Relaxed surfaces of Mg3HgS4 (P-43m)

Miller indices refer to the conventional cell with roughly a = 5.8 Å. A slab's termination, or an adsorbate's site, needn't be the most stable one. Unless it was free, the lattice is the bulk crystal's, which may come from another functional.

A (110) slab (3 Hg, 9 Mg and 12 S atoms), relaxed in r2SCAN+rVV10 with the first 8 atoms held:
24
Lattice="5.7049 0 0 0 8.068 0 0 0 24.4751" pbc="T T F"
Mg 0 0 11.194
S 4.229 1.947 11.194
Hg 0 4.034 11.194
S 4.229 6.121 11.194
S 1.476 0 13.141
Mg 2.852 2.017 13.211
Mg 2.852 6.051 13.211
S 1.476 4.034 13.281
S 4.156 2.104 7.066
S 4.156 5.964 7.066
Mg 5.433 4.034 7.541
Hg 5.277 0 7.6
Mg 2.875 2.009 9.123
S 1.515 4.034 9.124
Mg 2.875 6.059 9.123
S 1.494 0 9.259
S 4.258 2.052 15.212
S 4.258 6.016 15.212
Mg 5.698 4.034 15.274
Hg 0.14 0 15.364
Mg 2.528 2.036 16.882
Mg 2.528 6.032 16.882
S 1.337 4.034 17.286
S 1.471 0 17.498

A (310) slab (6 Hg, 18 Mg and 24 S atoms), relaxed in r2SCAN+rVV10 with the first 24 atoms held:
48
Lattice="5.7049 0 0 0 18.0405 0 0 0 27.8504" pbc="T T F"
S 1.476 15.366 11.607
Hg 0 1.804 11.67
S 1.476 6.283 11.733
Mg 0 10.824 11.67
S 4.229 12.566 12.541
S 4.229 3.671 12.604
Mg 2.852 8.118 12.572
Mg 2.852 17.138 12.572
S 1.476 9.954 13.411
S 1.476 0.871 13.537
Mg 0 5.412 13.474
Hg 0 14.432 13.474
S 4.229 7.153 14.345
Mg 2.852 2.706 14.376
Mg 2.852 11.726 14.376
S 4.229 16.299 14.408
S 1.476 4.542 15.215
Mg 0 0 15.278
Hg 0 9.02 15.278
S 1.476 13.499 15.341
S 4.229 1.741 16.149
Mg 2.852 6.314 16.18
S 4.229 10.887 16.212
Mg 2.852 15.334 16.18
S 1.104 17.277 8.116
Mg 2.815 16.047 9.035
S 4.3 14.314 9.079
Mg 2.201 0.963 9.28
S 1.158 2.977 9.711
Mg 2.82 10.143 9.837
S 1.264 11.8 9.831
Mg 5.612 16.138 9.898
S 4.015 17.954 10.575
Mg 2.816 13.418 10.756
S 4.424 8.906 10.853
Mg 2.537 4.366 11.064
Hg 5.277 3.841 16.713
S 1.643 17.321 17.005
Mg 5.673 12.669 17.08
S 1.459 8.12 17.214
Hg 0.005 15.883 17.785
Mg 2.786 10.03 17.993
S 4.04 5.429 18.114
S 4.066 14.261 18.053
Mg 5.292 7.347 18.506
S 1.576 11.992 18.856
Hg 5.646 10.533 19.603
S 4.009 8.905 19.861

A (310) slab (9 Hg, 27 Mg and 36 S atoms), relaxed in r2SCAN+rVV10 with the first 24 atoms held:
72
Lattice="5.7049 0 0 0 18.0405 0 0 0 33.2625" pbc="T T F"
S 4.229 7.153 14.345
Mg 2.852 2.706 14.376
Mg 2.852 11.726 14.376
S 4.229 16.299 14.408
S 1.476 4.542 15.215
Mg 0 0 15.278
Hg 0 9.02 15.278
S 1.476 13.499 15.341
S 4.229 1.741 16.149
Mg 2.852 6.314 16.18
S 4.229 10.887 16.212
Mg 2.852 15.334 16.18
S 1.476 17.17 17.02
Hg 0 3.608 17.082
S 1.476 8.087 17.145
Mg 0 12.628 17.082
Mg 2.852 0.902 17.984
S 4.229 5.475 18.016
Mg 2.852 9.922 17.984
S 4.229 14.37 17.953
S 1.476 11.758 18.824
S 1.476 2.675 18.949
Mg 0 7.216 18.886
Hg 0 16.236 18.886
S 1.168 17.359 8.166
S 4.327 14.385 9.114
Mg 2.782 16.078 9.215
Mg 2.31 1.036 9.285
S 1.3 3.102 9.651
Mg 2.796 10.116 9.832
S 1.272 11.8 9.858
Mg 5.617 16.233 9.907
S 4.061 0.001 10.655
S 4.431 8.87 10.791
Mg 2.863 13.403 10.755
Mg 2.558 4.529 11.099
Hg 0.1 2.002 11.557
S 1.366 6.446 11.642
S 1.539 15.395 11.559
Mg 0.008 10.753 11.668
Mg 2.901 8.065 12.533
S 4.233 3.698 12.618
S 4.243 12.515 12.566
Mg 2.842 17.177 12.611
Mg 0.063 5.519 13.43
S 1.52 9.938 13.416
S 1.409 0.905 13.478
Hg 5.668 14.379 13.467
S 4.279 0.088 19.826
Mg 2.889 4.445 19.82
S 4.166 8.915 19.806
Mg 2.851 13.545 19.798
S 1.461 6.313 20.623
Hg 5.656 10.794 20.593
Mg 0.053 1.896 20.746
S 1.473 15.321 20.752
S 4.134 3.434 21.628
S 4.223 12.663 21.637
Mg 2.856 17.189 21.588
Mg 2.765 8.06 21.676
Hg 5.237 5.541 22.084
S 1.644 1.101 22.484
Mg 5.665 14.472 22.479
S 1.399 9.914 22.592
Hg 5.699 17.682 23.2
Mg 2.748 11.806 23.393
S 4.053 16.057 23.444
S 4.052 7.169 23.522
Mg 5.254 9.124 23.904
S 1.547 13.765 24.265
Hg 5.608 12.307 24.996
S 3.969 10.677 25.256

A (320) slab (7 Hg, 21 Mg and 28 S atoms), relaxed in r2SCAN+rVV10 with the first 22 atoms held:
56
Lattice="5.7049 0 0 0 20.5693 0 0 0 26.978" pbc="T T F"
S 1.476 19.396 11.442
S 4.229 9.029 11.497
Mg 2.852 0.791 11.907
Hg 0 11.076 11.907
S 4.229 13.122 12.316
S 1.476 2.755 12.371
Mg 2.852 4.747 12.698
Mg 0 15.031 12.698
S 1.476 6.738 13.025
S 4.229 16.94 13.08
Mg 2.852 8.702 13.489
Hg 0 18.987 13.489
S 4.229 0.464 13.898
S 1.476 10.666 13.953
Mg 0 2.373 14.28
Mg 2.852 12.658 14.28
S 1.476 14.65 14.607
S 4.229 4.282 14.662
Hg 0 6.329 15.071
Mg 2.852 16.614 15.071
S 4.229 8.376 15.481
S 1.476 18.578 15.536
S 1.096 20.307 7.564
S 1.354 3.715 8.099
Mg 2.57 18.7 8.241
Mg 2.354 1.604 8.347
Mg 2.51 5.537 9.098
S 1.314 7.559 9.09
S 4.331 17.687 9.241
Mg 5.533 19.749 9.626
S 1.365 11.524 9.774
S 4.157 1.189 9.892
Mg 2.473 9.455 9.905
Hg 0.099 3.213 10.23
S 4.232 5.192 10.742
Mg 2.474 13.413 10.683
S 1.315 15.454 10.7
Mg 5.698 7.138 11.065
Mg 2.827 17.248 11.147
Mg 5.702 10.41 15.849
Mg 2.852 20.551 15.908
S 1.475 1.998 16.179
Hg 5.232 14.288 16.222
S 4.108 12.133 16.29
Mg 2.818 3.963 16.686
S 4.107 16.273 17.13
Mg 5.392 18.236 17.077
S 1.451 5.964 17.172
Mg 2.78 8.038 17.422
Hg 5.248 1.635 17.77
S 1.576 10.14 17.771
S 4.12 20.053 17.915
Mg 5.281 5.561 18.625
S 4.066 3.57 18.727
Hg 5.635 8.916 18.838
S 3.996 7.402 19.512

A (210) slab (4 Hg, 12 Mg and 16 S atoms), relaxed in r2SCAN+rVV10 with the first 14 atoms held:
32
Lattice="5.7049 0 0 0 12.7566 0 0 0 25.8009" pbc="T T F"
Hg 0 2.551 10.987
Mg 2.852 8.93 10.987
S 4.229 4.531 11.647
S 1.476 10.865 11.558
Mg 2.852 0 12.263
Mg 0 6.378 12.263
S 4.229 8.225 12.878
S 1.476 1.891 12.967
Mg 2.852 3.827 13.538
Hg 0 10.205 13.538
S 1.476 5.763 14.11
S 4.229 12.185 14.198
Mg 0 1.276 14.814
Mg 2.852 7.654 14.814
S 1.115 12.38 7.82
Mg 2.923 11.216 8.613
Mg 2.229 1.461 8.809
S 1.192 3.52 8.946
S 4.341 9.527 9.162
Mg 5.665 11.424 9.752
Mg 2.49 5.169 10.086
S 4.046 0.55 10.183
S 1.335 7.153 10.419
S 4.125 2.989 15.429
Hg 5.244 5.133 15.625
S 1.467 9.576 15.563
Mg 2.806 11.565 16.101
S 1.593 0.852 16.686
S 4.076 6.972 16.802
Mg 5.313 8.935 16.953
Hg 5.668 12.249 17.607
S 4.031 10.661 18.077

A (320) slab (14 Hg, 42 Mg and 56 S atoms), relaxed in r2SCAN+rVV10 with the first 44 atoms held:
112
Lattice="11.4098 0 0 0 20.5693 0 0 0 25.3958" pbc="T T F"
S 1.476 6.738 10.651
S 7.181 6.738 10.651
S 4.229 16.94 10.706
S 9.934 16.94 10.706
Mg 2.852 8.702 11.116
Mg 8.557 8.702 11.116
Hg 0 18.987 11.116
Hg 5.705 18.987 11.116
S 4.229 0.464 11.525
S 9.934 0.464 11.525
S 1.476 10.666 11.58
S 7.181 10.666 11.58
Mg 0 2.373 11.907
Mg 5.705 2.373 11.907
Mg 2.852 12.658 11.907
Mg 8.557 12.658 11.907
S 1.476 14.65 12.234
S 7.181 14.65 12.234
S 4.229 4.282 12.289
S 9.934 4.282 12.289
Hg 0 6.329 12.698
Hg 5.705 6.329 12.698
Mg 2.852 16.614 12.698
Mg 8.557 16.614 12.698
S 4.229 8.376 13.107
S 9.934 8.376 13.107
S 1.476 18.578 13.162
S 7.181 18.578 13.162
Mg 2.852 0 13.489
Mg 8.557 0 13.489
Mg 0 10.285 13.489
Mg 5.705 10.285 13.489
S 1.476 1.992 13.816
S 7.181 1.992 13.816
S 4.229 12.194 13.871
S 9.934 12.194 13.871
Mg 2.852 3.956 14.28
Mg 8.557 3.956 14.28
Hg 0 14.24 14.28
Hg 5.705 14.24 14.28
S 1.476 5.92 14.745
S 7.181 5.92 14.745
S 4.229 16.287 14.689
S 9.934 16.287 14.689
S 3.193 1.04 7.088
S 6.442 11.656 7.151
S 9.891 1.01 7.44
S 1.769 11.58 7.385
Hg 3.845 3.22 7.543
Hg 9.871 3.3 7.809
Mg 0.806 1.009 7.969
Mg 4.049 11.185 8.097
S 3.811 5.455 8.208
Mg 7.962 13.336 8.21
S 9.483 5.534 8.275
S 6.945 15.453 8.283
S 1.074 15.605 8.298
Mg 2.297 13.644 8.41
Mg 5.455 6.962 9.029
S 7.044 19.4 9.011
Mg 11.062 7.11 9.135
S 9.843 9.127 9.097
Mg 2.456 17.304 9.129
Mg 8.138 17.318 9.116
S 1.451 19.456 9.074
S 4.362 9.045 9.203
Hg 6.665 10.739 9.291
Hg 0.22 10.898 9.256
Mg 3.078 0.667 9.521
Mg 8.417 0.737 9.542
S 9.816 12.991 9.804
S 1.425 2.604 9.91
S 7.031 2.734 9.879
S 4.151 13.059 9.863
Mg 2.759 4.656 10.314
Mg 11.261 14.949 10.3
Mg 5.651 14.979 10.261
Mg 8.405 4.635 10.361
Mg 2.7 8.023 15.035
Mg 8.464 8.002 15.082
Mg 11.356 18.248 15.135
Mg 5.556 18.278 15.095
S 1.326 9.925 15.517
S 7.13 10.054 15.486
S 9.856 20.168 15.532
S 4.112 20.236 15.591
Mg 2.712 11.921 15.854
Mg 8.783 11.991 15.875
Hg 5.925 1.76 16.14
Hg 0.96 1.919 16.105
S 10.067 3.614 16.193
S 4.138 3.531 16.299
Mg 5.357 5.548 16.261
S 7.156 13.771 16.322
Mg 2.433 15.909 16.28
Mg 8.161 15.924 16.267
Mg 11.16 5.697 16.367
S 1.339 13.827 16.385
Mg 8.002 19.583 16.985
S 3.778 7.124 17.121
S 6.779 17.622 17.097
S 1.24 17.774 17.113
S 9.516 7.204 17.188
Mg 2.257 19.891 17.186
Mg 9.754 1.473 17.299
Mg 6.511 11.649 17.427
Hg 4.167 9.358 17.587
Hg 9.55 9.438 17.853
S 7.474 1.078 18.011
S 4.187 11.648 17.955
S 0.737 1.002 18.245
S 8.897 11.618 18.308

A (211) slab (5 Hg, 15 Mg and 20 S atoms), relaxed in r2SCAN+rVV10 with the first 12 atoms held:
40
Lattice="8.068 0 0 0 9.8812 0 0 0 26.0056" pbc="T T F"
S 1.947 2.442 11.818
S 6.121 2.442 11.818
Mg 2.017 0 11.859
Mg 6.051 0 11.859
Mg 0 3.294 13.023
Hg 4.034 3.294 13.023
S 4.034 5.85 13.023
S 0 5.735 13.104
S 2.087 9.029 14.147
S 5.981 9.029 14.147
Mg 2.017 6.587 14.188
Mg 6.051 6.587 14.188
S 6.497 9.103 7.064
Hg 5.064 1.012 7.604
S 4.075 3.011 8.185
S 0.025 2.731 8.318
Mg 0.009 0.432 8.47
Mg 5.998 8.139 9.188
S 2.19 5.807 9.269
Mg 2.023 3.383 9.48
Mg 6.104 3.432 9.511
S 5.988 5.846 9.688
Hg 0.274 6.208 10.646
S 4.115 9.042 10.587
S 8.031 9.096 10.578
Mg 3.897 6.559 10.746
S 8.056 2.514 15.342
Mg 4.017 0.03 15.378
S 4.076 2.463 15.451
Hg 0.026 9.798 15.562
Mg 2.024 3.425 16.188
S 6.228 5.653 16.44
S 2.153 5.79 16.527
Mg 6.083 3.183 16.733
Hg 4.568 7.181 17.237
Mg 0.131 6.767 17.305
S 3.864 9.345 17.773
S 8.018 9.008 17.932
Mg 6.025 0.382 18.495
S 6.148 2.617 18.953

A (211) slab (8 Hg, 24 Mg and 32 S atoms), relaxed in r2SCAN+rVV10 with the first 11 atoms held:
64
Lattice="8.068 0 0 0 9.8812 0 0 0 32.9927" pbc="T T F"
Hg 0 0 15.352
Mg 4.034 0 15.352
S 4.034 2.442 15.433
S 0 2.556 15.352
Mg 2.017 3.294 16.517
Mg 6.051 3.294 16.517
S 1.947 5.735 16.476
S 6.121 5.735 16.476
Mg 0 6.587 17.681
Hg 4.034 6.587 17.681
S 4.034 9.144 17.681
S 6.488 9.116 7.086
Hg 5.063 1.039 7.594
S 4.103 3.07 8.122
S 0.054 2.766 8.246
Mg 8.064 0.472 8.477
Mg 6.051 8.131 9.219
S 2.193 5.895 9.343
Mg 2.044 3.46 9.402
Mg 6.14 3.501 9.427
S 6.039 5.869 9.825
S 4.175 9.042 10.604
S 8.03 9.142 10.588
Hg 0.355 6.206 10.845
Mg 3.933 6.551 10.854
Mg 2.099 0.001 11.709
S 1.971 2.45 11.704
S 6.142 2.517 11.745
Mg 6.058 0.099 11.892
Hg 4.036 3.237 12.988
Mg 0.039 3.256 13.005
S 3.965 5.809 13.146
S 8.052 5.708 13.244
S 5.985 9.043 14.139
S 2.09 9.084 14.052
Mg 1.99 6.649 14.239
Mg 5.997 6.598 14.197
S 0.012 9.031 17.768
S 2.088 2.43 18.794
S 5.994 2.433 18.802
Mg 2.025 9.869 18.895
Mg 6.05 9.871 18.865
Hg 0.017 3.273 20.01
Mg 4.032 3.259 20.001
S 0.036 5.841 19.995
S 4.117 5.711 20.086
Mg 2.082 6.623 21.044
Mg 6.12 6.606 21.186
S 6.071 9.045 21.17
S 1.952 9.052 21.201
S 4.021 2.517 22.327
Mg 8.017 0.026 22.386
S 0.035 2.464 22.431
Hg 4.073 9.817 22.636
Mg 6.055 3.448 23.163
S 2.226 5.677 23.329
S 6.216 5.8 23.512
Mg 2.044 3.219 23.7
Hg 0.62 7.209 24.191
Mg 4.18 6.774 24.258
S 7.89 9.325 24.779
S 3.954 8.99 24.978
Mg 1.967 0.406 25.491
S 2.106 2.648 25.917
